Relaxed structures from a DFT study of an O vacancy near the interface of amorphous Al2O3 on amorphous InGa3Zn2O8

They can include metastable forms and reference structures, such as a clean host or a free molecule. Learned potentials proposed many of the starting structures, and made any amorphous part.

A periodic cell (Al52Ga30In10O157Zn20), relaxed in r2SCAN:
269
Lattice="11 0 0 0 11 0 0 0 25.3497" pbc="T T T"
Zn 6.792 0.096 0.249
Ga 8.311 3.791 0.224
O 7.705 9.326 0.192
O 0.225 9.876 0.249
In 2.482 3.831 0.457
O 5.436 7.147 0.592
Zn 3.601 0.642 0.685
Ga 9.457 9.097 0.922
Ga 5.498 5.192 0.973
Ga 3.405 7.281 1.011
O 8.91 5.402 1.123
O 5.766 3.21 1.21
O 3.629 5.399 1.205
O 1.468 7.727 1.222
In 10.932 6.154 1.264
O 8.979 2.791 1.648
O 0.347 0.943 1.748
O 2.939 2.238 1.701
Zn 10.903 2.824 1.728
O 3.254 10.04 1.702
Zn 1.391 9.693 1.884
O 6.182 0.301 2.163
O 8.989 10.431 2.191
O 0.762 4.432 2.329
O 9.819 7.746 2.306
Ga 6.028 2.051 2.57
Zn 8.238 6.384 2.696
O 5.977 5.529 2.791
O 3.902 7.777 2.792
O 7.208 7.981 3.047
Ga 10.267 0.324 3.135
Zn 8.624 3.695 3.251
Ga 5.592 7.288 3.391
Ga 3.839 9.831 3.422
In 7.268 10.006 3.391
Ga 2.814 1.979 3.478
O 0.371 9.79 3.607
O 4.634 2.53 3.847
O 7.244 2.42 3.931
Zn 4.734 4.557 3.857
O 0.902 6.688 3.882
Ga 10.657 8.047 3.936
O 2.864 0.304 4.131
Ga 1.244 4.789 4.076
O 10.016 1.782 4.288
O 8.686 5.252 4.278
Zn 2.741 7.12 4.315
O 5.402 9.717 4.382
O 1.738 2.919 4.597
O 3.086 5.197 4.674
O 8.574 10.652 4.945
O 2.93 8.878 5.052
Zn 1.583 10.308 5.114
Ga 8.305 1.502 5.186
O 5.166 7.209 5.207
Ga 5.495 2.458 5.528
O 5.897 4.269 5.592
O 10.024 7.995 5.637
Zn 10.72 2.863 5.829
O 0.506 4.679 5.829
Ga 4.593 8.843 5.972
O 6.656 1.18 6.149
In 7.81 4.992 6.183
Zn 4.798 5.814 6.405
O 8.759 2.87 6.465
In 2.436 3.851 6.524
Zn 10.74 6.321 6.57
O 4.058 2.437 6.726
In 9.108 9.569 6.679
O 0.556 10.293 6.695
O 4.526 10.438 6.998
O 7.086 9.164 7.249
O 0.959 2.439 7.439
Ga 6.305 10.812 7.365
O 9.173 5.753 7.478
O 1.309 7.047 7.494
Zn 1.536 0.579 7.736
O 3.626 5.08 7.75
O 6.308 5.991 7.659
O 4.202 8.044 7.802
Ga 0.847 8.748 7.772
O 8.865 0.266 8.065
Ga 4.448 1.914 8.436
In 8.028 2.213 8.429
O 10.105 8.879 8.486
O 6.121 1.146 8.71
Zn 2.886 6.706 8.678
Ga 3.857 9.779 8.685
In 6.173 7.816 8.773
O 3.143 0.745 8.903
Ga 5.457 4.82 8.945
O 2.02 9.536 8.908
O 7.13 3.976 9.109
Ga 0.366 2.728 9.199
Zn 8.778 5.115 9.23
O 9.642 3.211 9.507
O 0.241 0.881 9.738
O 4.509 3.287 9.658
O 5.46 9.678 9.669
O 1.619 3.954 9.802
Ga 9.594 10.917 9.764
Ga 9.501 7.906 9.914
O 4.87 6.289 9.965
O 7.776 7.329 9.992
Zn 1.893 0.052 10.362
O 10.065 6.227 10.359
Zn 6.298 0.223 10.558
O 8.209 0.972 10.568
O 2.133 6.943 10.617
Ga 3.089 3.356 10.807
O 9.812 9.47 10.994
In 0.77 5.419 11.136
O 2.98 9.835 11.337
O 2.455 1.781 11.539
In 9.125 2.58 11.626
Zn 7.85 6.306 11.722
Ga 4.442 6.374 11.754
Ga 2.206 8.308 11.888
O 5.324 1.037 12.049
O 10.984 3.531 11.967
O 3.525 4.686 12.036
O 8.235 4.463 12.152
O 6.088 6.892 12.421
Zn 3.668 0.208 12.512
O 10.297 1.112 12.84
Ga 1.076 1.595 12.807
Ga 9.866 9.104 12.838
O 3.505 7.483 12.97
O 8.524 7.826 12.976
O 0.654 8.343 13.003
O 0.637 5.655 13.269
Ga 6.188 1.883 13.388
O 1.967 0.109 13.514
Ga 6.761 8.244 13.524
O 8.032 2.138 13.625
O 5.986 3.695 13.669
Al 0.053 4.07 13.669
Al 7.831 4.097 13.831
Zn 4.103 4.157 13.762
O 6.606 10.04 13.769
O 1.29 2.888 14.083
Al 0.736 7.062 14.266
O 9.736 10.031 14.427
Ga 9.465 0.957 14.581
O 9.564 4.059 14.613
O 7.52 5.617 14.792
Al 3.767 7.519 14.796
O 4.231 5.727 15.024
O 5.541 1.371 15.102
O 5.792 7.631 15.086
O 3.387 9.319 15.085
Al 2.027 10.503 15.139
O 2.122 6.811 15.275
O 10.372 7.291 15.325
Al 6.517 10.861 15.297
O 3.327 3.452 15.508
Al 5.906 5.807 15.618
Al 8.812 6.501 15.715
Al 1.484 2.541 15.849
O 8.108 0.391 15.907
O 10.568 1.928 15.906
Al 2.607 5.157 15.908
Al 9.99 9.003 15.923
O 2.33 0.986 16.042
Al 4.845 2.715 16.144
O 8.31 8.221 16.096
O 0.71 9.683 16.053
O 0.916 4.312 16.161
Al 9.864 3.588 16.406
O 5.87 4.144 16.471
O 5.787 9.829 16.502
Al 6.623 8.224 16.726
Al 4.117 9.399 16.713
O 9.04 5.21 16.944
O 8.162 2.896 16.969
O 4.142 7.695 17.037
O 6.731 6.389 17.187
Al 7.377 4.45 17.369
Al 8.079 1.228 17.477
O 4.43 1.976 17.648
O 2.739 5.353 17.666
O 2.979 10.236 17.651
O 1.639 2.557 17.821
Al 1.216 9.654 17.783
Al 2.79 1.072 17.907
O 10.302 9.113 18.146
O 10.389 3.482 18.227
Al 1.226 4.379 18.183
Al 2.982 7.037 18.169
O 6.647 0.631 18.312
O 1.518 7.996 18.263
O 6.921 8.555 18.448
O 9.458 0.815 18.509
O 0.182 5.778 18.499
O 0.989 0.223 18.612
Al 0.02 1.824 18.576
Al 7.357 6.869 18.948
Al 9.567 5.091 18.976
Al 10.877 7.445 18.974
O 7.585 4.85 19.092
Al 5.28 1.624 19.207
O 9.105 6.908 19.17
Al 6.473 10.101 19.335
Al 9.549 10.238 19.363
O 3.486 1.026 19.642
O 4.834 9.348 19.686
O 3.545 6.887 19.842
O 6.164 2.889 20.134
O 1.839 4.334 20.06
O 6.106 6.537 20.193
O 8.035 9.989 20.206
O 0.544 1.901 20.293
Al 1.086 0.157 20.492
Al 6.266 4.684 20.525
O 5.76 0.461 20.586
O 2.259 9.757 20.555
Al 3.937 10.606 20.607
O 9.905 4.717 20.692
Al 3.05 5.44 20.691
O 0.492 7.334 20.697
Al 4.987 7.858 20.665
O 10.556 10.273 20.787
Al 1.407 3.043 21.247
O 4.447 4.512 21.198
Al 1.819 8.295 21.516
Al 6.718 1.736 21.583
Al 0.159 5.746 21.596
O 8.398 2.5 21.935
O 6.186 8.867 21.851
Al 7.732 9.747 21.941
O 7.268 4.937 22.023
Al 8.926 4.242 22.139
O 2.191 6.201 22.118
O 3.77 8.187 22.09
O 2.804 2.417 22.204
O 1.144 0.374 22.272
O 0.603 4.062 22.429
O 3.957 10.777 22.44
O 7.495 0.336 22.638
Al 4.226 3.417 22.631
Al 10.707 10.217 22.637
O 9.17 9.066 22.737
O 5.726 2.553 22.825
O 9.867 6.062 22.775
O 0.901 8.823 23.029
Al 2.63 0.793 23.058
Al 4.942 9.414 23.093
Al 3.444 6.836 23.248
O 4.899 5.985 23.32
Al 8.624 1.519 23.454
Al 6.578 5.695 23.461
Al 9.212 7.468 23.557
O 10.095 0.547 23.868
O 9.352 3.747 23.934
O 7.496 7.127 23.946
Al 0.1 3.979 24.103
O 4.031 3.472 24.397
O 2.781 7.714 24.581
O 2.152 0.529 24.696
Al 5.723 2.581 24.729
O 7.566 2.006 24.822
Al 1.014 8.345 24.812
O 6.674 4.591 24.851
Al 6.415 8.237 24.94
O 5.151 0.913 24.996
O 0.97 5.198 25.005
O 10.239 7.695 24.99
O 0.591 2.61 25.106
Al 0.446 0.743 25.232

A periodic cell (Al52Ga30In10O157Zn20, charge +2), relaxed in HSE06:
269
Lattice="11 0 0 0 11 0 0 0 25.3497" pbc="T T T"
Ga 8.282 4.385 0.223
O 7.898 9.13 0.246
Al 7.17 7.495 0.305
O 0.333 9.916 0.26
Zn 7.144 0.03 0.361
In 2.492 3.718 0.439
O 5.487 6.983 0.439
Zn 3.727 0.629 0.573
Ga 3.559 7.254 0.866
Ga 9.66 9.071 0.935
Ga 5.422 5.034 0.978
O 8.149 6.116 0.968
O 3.588 5.356 1.125
O 5.748 3.075 1.191
O 1.674 7.857 1.175
In 0.382 6.254 1.469
O 9.097 3.641 1.647
O 3.414 10.067 1.64
O 0.262 1.021 1.749
O 3.04 2.16 1.694
Zn 10.836 2.883 1.734
Zn 1.548 9.786 1.864
O 6.249 0.23 2.099
O 9.075 10.386 2.203
O 9.991 7.688 2.338
O 0.881 4.392 2.366
Ga 6.062 1.964 2.575
O 4.016 7.751 2.671
O 7.134 7.998 2.693
O 5.926 5.406 2.77
Zn 8.4 6.514 2.88
Ga 10.331 0.29 3.197
Ga 5.646 7.181 3.325
Zn 8.404 3.829 3.388
Ga 3.964 9.79 3.362
In 7.334 9.959 3.376
Ga 2.905 1.922 3.472
O 0.495 9.795 3.583
O 1.018 6.655 3.726
O 7.415 2.272 3.782
O 4.735 2.429 3.878
Zn 4.799 4.455 3.95
Ga 10.835 8.064 3.974
O 2.949 0.236 4.07
Ga 1.379 4.713 4.107
Zn 2.866 7.081 4.188
O 10.095 1.728 4.348
O 5.506 9.678 4.35
O 8.587 5.378 4.399
O 1.894 2.894 4.614
O 3.169 5.203 4.695
O 8.645 10.582 4.925
O 3.054 8.816 4.955
O 5.302 7.162 5.139
Zn 1.737 10.258 5.139
Ga 8.357 1.444 5.186
Ga 5.467 2.359 5.62
O 5.945 4.149 5.622
O 10.124 7.969 5.619
O 0.56 4.655 5.794
Zn 10.688 2.884 5.899
Ga 4.694 8.793 5.928
O 6.687 1.094 6.085
In 7.772 4.977 6.33
Zn 4.799 5.819 6.377
O 8.748 2.827 6.459
In 2.447 3.796 6.584
Zn 10.79 6.279 6.631
In 9.143 9.51 6.687
O 0.694 10.24 6.7
O 4.04 2.365 6.773
O 4.576 10.39 6.948
O 7.129 9.119 7.229
Ga 6.344 10.764 7.368
O 0.95 2.463 7.476
O 9.242 5.671 7.509
O 1.379 7.008 7.495
O 6.306 5.982 7.622
O 3.669 5.029 7.729
O 4.269 7.998 7.723
Zn 1.495 0.599 7.769
Ga 0.914 8.707 7.799
O 8.889 0.223 8.064
In 8.053 2.178 8.45
O 10.15 8.785 8.422
Ga 4.456 1.857 8.483
Ga 3.888 9.731 8.621
O 6.144 1.115 8.679
Zn 2.952 6.68 8.682
In 6.199 7.777 8.778
O 3.154 0.663 8.873
Ga 5.448 4.783 8.921
O 7.136 3.962 8.984
O 2.095 9.403 8.977
Ga 0.374 2.725 9.261
Zn 8.82 5.106 9.291
O 9.64 3.18 9.528
O 5.493 9.656 9.609
O 0.275 0.845 9.696
O 4.51 3.247 9.668
O 1.638 3.935 9.834
Ga 9.594 10.94 9.783
O 4.877 6.26 9.918
O 7.828 7.199 9.927
Ga 9.53 7.86 9.874
O 10.192 6.234 10.325
Zn 1.944 0.006 10.361
Zn 6.281 0.211 10.571
O 8.208 0.991 10.553
O 2.307 6.888 10.726
Ga 3.101 3.317 10.838
O 9.778 9.445 10.929
In 0.83 5.408 11.182
O 2.991 9.823 11.405
O 2.429 1.747 11.54
In 9.105 2.601 11.652
Zn 7.712 6.324 11.745
Ga 4.282 6.413 11.69
O 10.959 3.552 11.973
O 3.517 4.663 12.033
Ga 2.197 8.323 11.962
O 5.303 1.041 12.052
O 8.184 4.481 12.137
O 5.954 6.985 12.339
Zn 3.653 0.195 12.579
O 10.267 1.138 12.817
Ga 1.053 1.567 12.816
Ga 9.8 9.068 12.767
O 8.407 7.868 12.922
O 0.586 8.302 12.972
O 3.434 7.469 13.057
O 0.671 5.612 13.291
Ga 6.167 1.884 13.396
O 1.916 0.088 13.546
Ga 6.644 8.283 13.492
O 8.009 2.131 13.612
O 5.989 3.694 13.68
Al 0.031 4.047 13.693
Al 7.802 4.121 13.828
Zn 4.136 4.204 13.761
O 6.527 10.075 13.781
O 1.247 2.845 14.092
Al 0.709 7.033 14.256
O 9.682 10.055 14.316
Ga 9.408 0.983 14.556
O 9.518 4.047 14.605
O 7.486 5.643 14.794
Al 3.707 7.514 14.869
O 5.518 1.401 15.111
O 4.2 5.734 15.051
O 5.773 7.659 15.09
O 3.292 9.322 15.11
O 10.294 7.295 15.235
Al 1.942 10.5 15.176
O 2.055 6.785 15.323
Al 6.468 10.884 15.314
O 3.305 3.438 15.477
Al 5.878 5.851 15.643
Al 8.752 6.525 15.743
Al 9.933 9.017 15.739
O 8.073 0.387 15.923
O 10.504 1.909 15.908
Al 1.426 2.506 15.858
Al 2.549 5.098 15.858
O 2.289 0.967 16.074
O 0.837 4.277 16.116
O 8.314 8.274 16.121
O 0.585 9.711 16.102
Al 4.823 2.748 16.155
Al 9.83 3.582 16.399
O 5.848 4.186 16.491
O 5.724 9.852 16.51
Al 6.615 8.284 16.728
Al 4.052 9.416 16.71
O 9.005 5.215 16.947
O 8.127 2.888 17.02
O 4.069 7.693 16.975
O 6.728 6.467 17.186
Al 7.355 4.454 17.381
Al 8.063 1.208 17.509
O 2.666 5.276 17.602
O 4.441 1.994 17.661
O 2.944 10.232 17.701
O 1.6 2.557 17.807
Al 1.133 9.679 17.846
Al 2.782 1.079 17.931
Al 2.863 6.969 18.019
O 10.361 3.502 18.218
Al 1.149 4.365 18.155
O 1.499 8.011 18.246
O 6.646 0.603 18.401
O 10.364 9.155 18.428
O 0.167 5.821 18.477
O 6.9 8.625 18.463
O 9.414 0.804 18.593
Al 10.985 1.837 18.585
O 0.99 0.274 18.657
Al 9.552 5.159 18.946
Al 7.344 6.941 18.967
Al 10.885 7.48 19.027
O 7.531 4.947 19.084
Al 5.299 1.642 19.229
O 9.093 6.952 19.171
Al 6.494 10.108 19.447
Al 9.508 10.251 19.517
O 3.513 6.708 19.632
O 3.562 1.046 19.654
O 4.903 9.368 19.927
O 1.723 4.305 20.019
O 6.289 2.916 20.082
O 0.49 1.95 20.3
O 6.1 6.659 20.265
O 7.997 9.914 20.403
Al 1.045 0.253 20.53
Al 6.283 4.739 20.482
Al 4.697 7.727 20.49
Al 3.035 5.306 20.572
O 2.255 9.902 20.602
O 5.824 0.536 20.725
O 9.908 4.811 20.651
O 0.599 7.356 20.738
Al 3.929 10.667 20.701
O 10.533 10.376 20.918
O 4.504 4.47 21.024
Al 1.313 3.09 21.284
Al 6.832 1.94 21.526
Al 1.802 8.463 21.51
Al 0.257 5.733 21.563
O 3.548 7.95 21.86
O 8.489 2.59 22.041
O 7.28 4.957 21.998
O 2.185 5.782 22.116
Al 9.023 4.37 22.156
Al 7.752 9.774 22.168
O 1.133 0.535 22.314
O 2.767 2.67 22.254
O 3.929 0.072 22.46
O 0.334 3.963 22.452
O 7.428 0.479 22.733
Al 4.279 3.644 22.694
O 9.967 6.112 22.747
O 6.166 9.314 22.683
Al 10.742 10.316 22.72
O 5.748 2.582 22.815
O 9.234 9.13 22.873
O 0.954 8.936 23.048
Al 2.593 1.05 23.072
Al 3.385 6.697 23.097
Al 5.57 10.902 23.105
O 4.752 5.62 23.239
Al 6.506 5.69 23.409
Al 8.65 1.625 23.557
Al 9.309 7.479 23.576
O 10.094 0.607 23.942
O 7.595 6.991 23.928
O 9.278 3.966 24.063
Al 0.047 4.058 24.166
O 4.067 3.233 24.462
O 2.822 7.59 24.47
O 5.366 0.634 24.743
O 2.186 0.674 24.717
Al 5.845 2.533 24.723
O 6.569 4.499 24.782
Al 1.126 8.367 24.771
O 7.62 1.89 24.96
O 10.388 7.676 25.009
O 0.563 2.667 25.131
O 0.972 5.206 25.097
Al 0.47 0.807 25.262

A periodic cell (Al52Ga30In10O157Zn20, charge +2), relaxed in HSE06:
269
Lattice="11 0 0 0 11 0 0 0 25.3497" pbc="T T T"
Ga 8.23 3.85 0.032
Al 6.999 7.577 0.113
O 7.896 9.064 0.283
O 0.236 9.912 0.306
O 5.399 8.231 0.405
Zn 6.144 10.116 0.399
Zn 3.588 0.756 0.451
In 2.736 4.013 0.46
Ga 3.643 7.635 0.84
O 3.995 5.665 0.854
Ga 9.584 9.084 1.009
O 7.316 6.116 1.063
O 5.868 3.079 1.206
Ga 5.736 5.052 1.161
O 1.672 7.902 1.198
In 0.397 6.28 1.446
O 3.378 10.065 1.378
O 9.245 3.962 1.538
O 3.085 2.296 1.62
Zn 10.967 2.974 1.625
O 0.198 1.062 1.75
Zn 1.531 9.813 1.896
O 5.861 0.038 2.24
O 1.073 4.43 2.294
O 9.865 7.581 2.299
O 8.971 10.364 2.301
Ga 5.976 1.872 2.565
Zn 8.21 6.381 2.841
O 3.966 7.948 2.787
O 5.731 5.494 2.995
Ga 4.218 10.011 3.031
Ga 10.245 0.334 3.187
O 7.175 7.974 3.22
Zn 8.667 3.552 3.333
Ga 2.852 1.922 3.399
Ga 5.547 7.279 3.532
O 0.391 9.787 3.54
O 7.449 2.087 3.608
In 7.296 9.967 3.571
O 0.961 6.66 3.694
O 2.885 0.144 3.798
O 4.687 2.386 3.876
Ga 10.72 8.033 3.935
Zn 4.697 4.433 4.103
Ga 1.355 4.723 4.099
O 9.992 1.878 4.255
O 8.559 5.168 4.301
Zn 2.776 7.179 4.296
O 5.352 9.686 4.449
O 1.862 2.863 4.567
O 3.071 5.224 4.759
Zn 1.698 10.244 5.027
O 8.697 10.646 4.986
Ga 8.278 1.46 5.198
O 5.051 7.202 5.288
O 2.694 8.679 5.464
O 10.09 7.962 5.614
Ga 5.357 2.293 5.655
O 5.884 4.065 5.692
O 0.501 4.629 5.765
Zn 10.63 2.875 5.927
O 6.598 1.021 6.001
Ga 4.449 8.842 6.011
In 7.743 4.931 6.245
O 8.677 2.796 6.471
Zn 4.736 5.832 6.509
In 2.383 3.82 6.603
Zn 10.748 6.274 6.625
O 0.615 10.308 6.619
In 9.184 9.546 6.725
O 3.931 2.326 6.786
O 4.529 10.407 7.043
O 7.165 9.137 7.266
Ga 6.317 10.742 7.381
O 0.918 2.433 7.463
O 9.197 5.609 7.453
O 6.311 5.93 7.649
O 1.304 6.957 7.553
Ga 0.962 8.713 7.628
Zn 1.534 0.55 7.756
O 3.596 5.012 7.792
O 4.245 8.003 7.888
O 8.9 0.248 8.098
O 10.207 8.791 8.403
Ga 4.439 1.867 8.498
In 8.056 2.185 8.504
O 6.145 1.147 8.638
Zn 2.89 6.672 8.72
Ga 3.876 9.739 8.74
In 6.213 7.783 8.778
O 3.142 0.707 8.949
O 2.037 9.505 8.862
Ga 5.505 4.774 9.005
O 7.169 3.955 9.126
Ga 0.384 2.703 9.257
Zn 8.821 5.111 9.262
O 9.662 3.186 9.534
O 5.529 9.688 9.643
O 4.532 3.249 9.688
O 0.257 0.86 9.755
O 1.643 3.915 9.836
Ga 9.571 7.871 9.839
Ga 9.6 10.938 9.805
O 7.851 7.241 9.921
O 4.935 6.247 9.976
O 10.162 6.221 10.326
Zn 1.89 0.001 10.367
Zn 6.314 0.222 10.577
O 8.211 0.996 10.578
O 2.249 6.879 10.692
Ga 3.107 3.317 10.841
O 9.807 9.44 10.935
In 0.808 5.392 11.167
O 2.994 9.794 11.325
O 2.455 1.748 11.563
In 9.127 2.603 11.657
Zn 7.798 6.324 11.726
Ga 4.381 6.377 11.735
Ga 2.214 8.291 11.927
O 10.984 3.532 11.983
O 3.541 4.659 12.041
O 5.323 1.033 12.054
O 8.225 4.476 12.159
O 6.037 6.933 12.389
Zn 3.662 0.182 12.511
O 10.284 1.122 12.833
Ga 1.071 1.551 12.818
Ga 9.841 9.068 12.775
O 8.469 7.848 12.943
O 3.488 7.471 13.015
O 0.625 8.298 12.977
O 0.672 5.606 13.286
Ga 6.189 1.87 13.397
O 1.945 0.054 13.515
Ga 6.708 8.258 13.508
O 8.03 2.119 13.623
O 6.009 3.679 13.688
Al 0.054 4.036 13.698
Al 7.824 4.105 13.836
Zn 4.151 4.167 13.759
O 6.562 10.049 13.777
O 1.262 2.825 14.098
Al 0.728 7.025 14.254
O 9.712 10.037 14.34
Ga 9.429 0.962 14.564
O 9.544 4.022 14.616
O 7.513 5.621 14.808
Al 3.742 7.499 14.832
O 4.228 5.719 15.032
O 5.539 1.381 15.11
O 5.794 7.641 15.095
O 3.333 9.294 15.104
Al 1.984 10.477 15.149
O 2.095 6.777 15.291
O 10.33 7.277 15.261
Al 6.485 10.861 15.304
O 3.329 3.423 15.473
Al 5.9 5.832 15.639
Al 8.781 6.509 15.744
Al 2.58 5.097 15.848
Al 9.966 8.997 15.771
O 8.082 0.372 15.918
O 10.531 1.885 15.944
Al 1.468 2.499 15.853
O 2.32 0.947 16.052
Al 4.848 2.731 16.146
O 0.876 4.269 16.11
O 8.33 8.251 16.116
O 0.639 9.679 16.077
Al 9.848 3.565 16.397
O 5.864 4.171 16.491
O 5.75 9.835 16.511
Al 6.631 8.259 16.726
Al 4.081 9.384 16.709
O 8.139 2.872 17.024
O 9.028 5.197 16.95
O 4.115 7.672 17.011
O 6.75 6.44 17.191
Al 7.374 4.444 17.376
Al 8.061 1.188 17.498
O 2.705 5.263 17.591
O 4.461 1.979 17.651
O 2.976 10.215 17.692
O 1.636 2.541 17.796
Al 1.174 9.65 17.815
Al 2.809 1.058 17.907
Al 1.194 4.349 18.139
Al 2.917 6.939 18.055
O 10.388 3.484 18.198
O 1.546 7.99 18.25
O 10.367 9.113 18.339
O 6.653 0.579 18.409
Al 10.982 1.801 18.505
O 0.203 5.798 18.454
O 6.924 8.603 18.459
O 0.989 0.25 18.602
O 9.407 0.755 18.568
Al 9.589 5.136 18.926
Al 7.369 6.917 18.961
Al 10.915 7.454 18.992
O 7.557 4.921 19.084
Al 5.306 1.605 19.217
O 9.121 6.928 19.159
Al 6.495 10.075 19.446
Al 9.475 10.174 19.457
O 3.596 1.004 19.633
O 3.57 6.638 19.667
O 4.911 9.339 19.925
O 1.79 4.3 20.031
O 6.275 2.906 20.071
O 0.457 1.929 20.236
O 6.123 6.632 20.264
O 7.985 9.855 20.403
Al 0.973 0.223 20.467
Al 6.316 4.729 20.481
Al 4.716 7.703 20.526
O 2.2 9.899 20.549
O 9.981 4.779 20.621
O 5.867 0.509 20.74
Al 3.073 5.295 20.675
O 0.622 7.345 20.697
Al 3.872 10.599 20.674
O 10.498 10.295 20.852
Al 1.276 3.065 21.221
O 4.538 4.434 21.187
Al 6.935 1.905 21.444
Al 0.314 5.742 21.546
Al 1.764 8.474 21.495
O 3.508 8.052 21.814
O 8.546 2.596 21.994
O 7.333 4.908 21.957
Al 9.088 4.382 22.125
O 1.027 0.494 22.242
O 2.708 2.533 22.179
O 2.237 5.852 22.165
Al 7.731 9.761 22.182
O 3.88 0.058 22.419
O 0.421 3.991 22.43
Al 4.244 3.319 22.581
O 7.518 0.493 22.667
O 10.004 6.156 22.665
Al 10.684 10.273 22.671
O 5.714 2.294 22.753
O 6.141 9.441 22.759
O 9.21 9.106 22.872
Al 5.584 0.114 22.961
Al 2.479 0.932 23.008
O 0.893 8.934 23.031
Al 3.431 6.861 23.124
Al 6.579 5.669 23.347
O 4.945 6.109 23.251
Al 8.689 1.575 23.484
Al 9.356 7.464 23.572
O 10.075 0.555 23.907
O 7.652 6.962 23.908
O 9.374 4.085 23.972
Al 0.134 4.058 24.147
O 4.109 3.24 24.369
O 2.767 7.737 24.457
O 6.56 4.416 24.649
O 2.069 0.623 24.651
O 5.37 0.658 24.748
Al 5.869 2.549 24.698
O 7.704 2.124 24.844
Al 1.086 8.41 24.784
O 10.402 7.612 25.028
O 0.464 2.625 25.078
O 1.111 5.183 25.082
Al 0.374 0.797 25.248
